Relaxed structures: I4/mmm Ba2ZnN2(110) on F-43m CdS(110)

2 cells of Ba2ZnN2(110) on 3 of CdS(110), with [1-10] along [001]; the film is strained by +0.0% and −3.7% in the plane and +1.7% along its normal. The learned potential PET-MAD placed the film on the substrate, for up to three pairs of terminations. DFT then relaxed up to 6 Å on each side of the interface, with the rest of the substrate held and the rest of the film rigid, and the same atoms of each slab alone.

The interface (32 Ba, 33 Cd, 32 N, 33 S and 16 Zn atoms), relaxed in r2SCAN+rVV10:
146
Lattice="0 5.862 0 -12.4352 0 0 0 0 57.6" pbc="T T F"
S -10.355 1.59 6.676
S -6.21 1.59 6.676
S -2.065 1.59 6.676
Cd -12.429 0.443 7.325
Cd -8.283 0.443 7.325
Cd -4.138 0.443 7.325
Cd -10.358 2.965 8.773
Cd -6.213 2.965 8.773
Cd -2.067 2.965 8.773
S -12.43 4.418 8.942
S -8.285 4.418 8.942
S -4.14 4.418 8.942
S -10.359 1.511 10.913
S -6.214 1.511 10.913
S -2.069 1.511 10.913
Cd -12.432 0.048 11.008
Cd -8.287 0.048 11.008
Cd -4.142 0.048 11.008
Cd -10.363 2.931 13.018
Cd -6.218 2.931 13.018
Cd -2.072 2.931 13.018
S -8.29 4.396 13.018
S -4.145 4.396 13.018
S 0 4.396 13.018
Cd -8.29 0 15.09
Cd -4.145 0 15.09
Cd 0 0 15.09
S -10.363 1.466 15.09
S -6.218 1.466 15.09
S -2.072 1.466 15.09
Cd -10.363 2.931 17.163
Cd -6.218 2.931 17.163
Cd -2.072 2.931 17.163
S -8.29 4.396 17.163
S -4.145 4.396 17.163
S 0 4.396 17.163
Cd -8.29 0 19.235
Cd -4.145 0 19.235
Cd 0 0 19.235
S -10.363 1.466 19.235
S -6.218 1.466 19.235
S -2.072 1.466 19.235
Cd -10.363 2.931 21.308
Cd -6.218 2.931 21.308
Cd -2.072 2.931 21.308
S -8.29 4.396 21.308
S -4.145 4.396 21.308
S 0 4.396 21.308
Cd -4.131 0.031 23.317
S -10.348 1.456 23.349
Cd -12.43 0 23.397
Cd -8.267 0 23.397
S -6.211 1.477 23.371
S -2.051 1.478 23.374
S -4.114 4.26 25.29
Cd -10.333 2.95 25.377
Cd -6.319 2.959 25.459
Cd -1.911 2.955 25.465
S -12.359 4.483 25.524
S -8.309 4.486 25.527
Cd -4.1 0.382 26.742
S -6.219 1.409 27.429
S -1.983 1.406 27.439
S -10.322 1.76 27.552
Cd -12.233 0.013 27.668
Cd -8.4 0.028 27.668
N -12.126 5.588 29.929
N -8.485 5.618 29.936
Zn -10.307 5.662 29.944
Ba -12.362 2.824 29.968
Ba -8.269 2.836 29.966
Zn -4.098 3.048 30.303
Ba -5.955 5.828 30.27
Ba -2.215 5.845 30.287
N -5.881 3.113 30.511
N -2.323 3.187 30.517
N -12.099 2.744 32.921
Zn -10.306 2.822 32.951
N -8.514 2.873 32.984
Ba -12.201 5.763 33.075
Ba -8.397 5.789 33.082
N -5.883 5.844 33.141
N -2.276 0.027 33.156
Ba -5.973 2.893 33.156
Ba -2.191 2.896 33.161
Zn -4.08 5.848 33.167
N -8.491 0.061 36.084
N -5.869 2.767 36.085
Ba -12.198 2.875 36.087
Ba -8.38 2.866 36.088
Zn -4.071 2.872 36.088
N -2.273 2.992 36.084
N -12.086 5.698 36.085
Zn -10.289 5.803 36.088
Ba -5.98 5.806 36.087
Ba -2.163 5.797 36.088
N -2.273 0.061 39.065
N -12.086 2.767 39.065
Zn -10.289 2.872 39.069
Ba -5.98 2.875 39.067
Ba -2.163 2.866 39.068
N -8.491 2.992 39.065
N -5.869 5.698 39.065
Ba -12.198 5.806 39.067
Ba -8.38 5.797 39.068
Zn -4.071 5.803 39.069
N -8.491 0.061 42.045
N -5.869 2.767 42.045
Ba -12.198 2.875 42.047
Ba -8.38 2.866 42.049
Zn -4.071 2.872 42.049
N -2.273 2.992 42.045
N -12.086 5.698 42.045
Zn -10.289 5.803 42.049
Ba -5.98 5.806 42.047
Ba -2.163 5.797 42.049
N -2.273 0.061 45.026
N -12.086 2.767 45.026
Zn -10.289 2.872 45.029
Ba -5.98 2.875 45.028
Ba -2.163 2.866 45.029
N -8.491 2.992 45.026
N -5.869 5.698 45.026
Ba -12.198 5.806 45.028
Ba -8.38 5.797 45.029
Zn -4.071 5.803 45.029
Ba -12.18 2.865 47.989
Ba -8.398 2.881 47.99
Ba -5.963 5.796 47.989
Ba -2.18 5.812 47.99
N -8.491 0.017 48.073
N -5.873 2.804 48.073
Zn -4.072 2.873 48.06
N -2.273 2.948 48.073
N -12.091 5.735 48.073
Zn -10.29 5.804 48.06
N -2.278 0.045 50.795
N -12.086 2.769 50.794
N -8.496 2.976 50.795
N -5.869 5.7 50.794
Zn -10.291 2.87 50.927
Ba -6.041 2.869 50.943
Ba -2.104 2.874 50.943
Ba -12.258 5.8 50.943
Ba -8.322 5.805 50.943
Zn -4.073 5.801 50.927

The strained slab of I4/mmm Ba2ZnN2(110) alone (32 Ba, 32 N and 16 Zn atoms), relaxed in r2SCAN+rVV10:
80
Lattice="0 5.862 0 -12.4352 0 0 0 0 34.56" pbc="T T F"
Ba -12.236 2.872 6.893
Ba -8.332 2.88 6.899
Zn -4.066 2.877 6.919
Zn -10.284 5.806 6.921
Ba -6.019 5.807 6.891
Ba -2.113 5.807 6.898
N -5.869 2.843 7.041
N -2.264 2.911 7.047
N -12.086 5.755 7.043
N -8.483 5.856 7.049
N -12.073 2.839 9.763
Zn -10.276 2.876 9.789
N -8.478 2.912 9.772
Ba -5.941 2.87 9.841
Ba -2.175 2.88 9.846
Ba -12.159 5.797 9.842
Ba -8.393 5.814 9.847
N -5.856 5.779 9.761
Zn -4.059 5.807 9.788
N -2.261 5.836 9.772
N -8.474 0.063 12.815
N -5.852 2.769 12.815
Ba -12.181 2.877 12.817
Ba -8.364 2.868 12.818
Zn -4.054 2.874 12.819
N -2.257 2.994 12.815
N -12.07 5.7 12.815
Zn -10.272 5.805 12.819
Ba -5.963 5.808 12.817
Ba -2.146 5.799 12.818
N -2.257 0.063 15.795
N -12.07 2.769 15.795
Zn -10.272 2.874 15.799
Ba -5.963 2.877 15.797
Ba -2.146 2.868 15.799
N -8.474 2.994 15.795
N -5.852 5.7 15.795
Ba -12.181 5.808 15.797
Ba -8.364 5.799 15.799
Zn -4.054 5.805 15.799
N -8.474 0.063 18.776
N -5.852 2.769 18.776
Ba -12.181 2.877 18.778
Ba -8.364 2.868 18.779
Zn -4.054 2.874 18.779
N -2.257 2.994 18.776
N -12.07 5.7 18.776
Zn -10.272 5.805 18.779
Ba -5.963 5.808 18.778
Ba -2.146 5.799 18.779
N -2.257 0.063 21.756
N -12.07 2.769 21.756
Zn -10.272 2.874 21.76
Ba -5.963 2.877 21.758
Ba -2.146 2.868 21.759
N -8.474 2.994 21.756
N -5.852 5.7 21.756
Ba -12.181 5.808 21.758
Ba -8.364 5.799 21.759
Zn -4.054 5.805 21.76
Ba -12.163 2.866 24.72
Ba -8.381 2.883 24.721
Ba -5.946 5.797 24.72
Ba -2.163 5.814 24.721
N -8.474 0.019 24.803
N -5.856 2.805 24.803
Zn -4.055 2.875 24.791
N -2.256 2.95 24.803
N -12.074 5.737 24.803
Zn -10.273 5.806 24.791
N -2.261 0.047 27.526
N -12.07 2.771 27.525
N -8.479 2.978 27.526
N -5.852 5.702 27.525
Zn -10.274 2.872 27.657
Ba -6.024 2.871 27.674
Ba -2.087 2.876 27.674
Ba -12.241 5.802 27.674
Ba -8.305 5.807 27.674
Zn -4.056 5.803 27.657
